Relaxed point defects in ThInPd (P-62m)

Each is one defect in a periodic cell, named by the atoms that it adds and removes. Nearby atoms may have rearranged, and its site needn't be the most stable one. Unless it was free, the lattice is the bulk crystal's, which may come from another functional.

One interstitial H atom (HIn6Pd6Th6), relaxed in r2SCAN with the lattice free:
19
Lattice="-3.7956 -6.5742 0 7.5912 0 0 0 0 8.4838" pbc="T T T"
In 1.99 -6.509 2.121
In -2.797 -4.888 2.121
Pd 0.064 -4.317 2.124
In 1 -1.553 2.121
Pd 3.86 -2.125 2.16
Pd -3.731 -6.508 4.239
Th -0.573 -6.521 4.239
Th 2.292 -3.767 4.239
Th -1.526 -2.662 4.239
Pd 3.86 -2.125 6.317
In 1.99 -6.509 6.356
In -2.797 -4.888 6.356
Pd 0.064 -4.317 6.353
In 1 -1.553 6.356
Pd -3.731 -6.508 8.481
Th -0.616 -6.475 8.481
Th 2.274 -3.827 8.481
Th -1.465 -2.648 8.481
H 3.86 -2.125 8.481
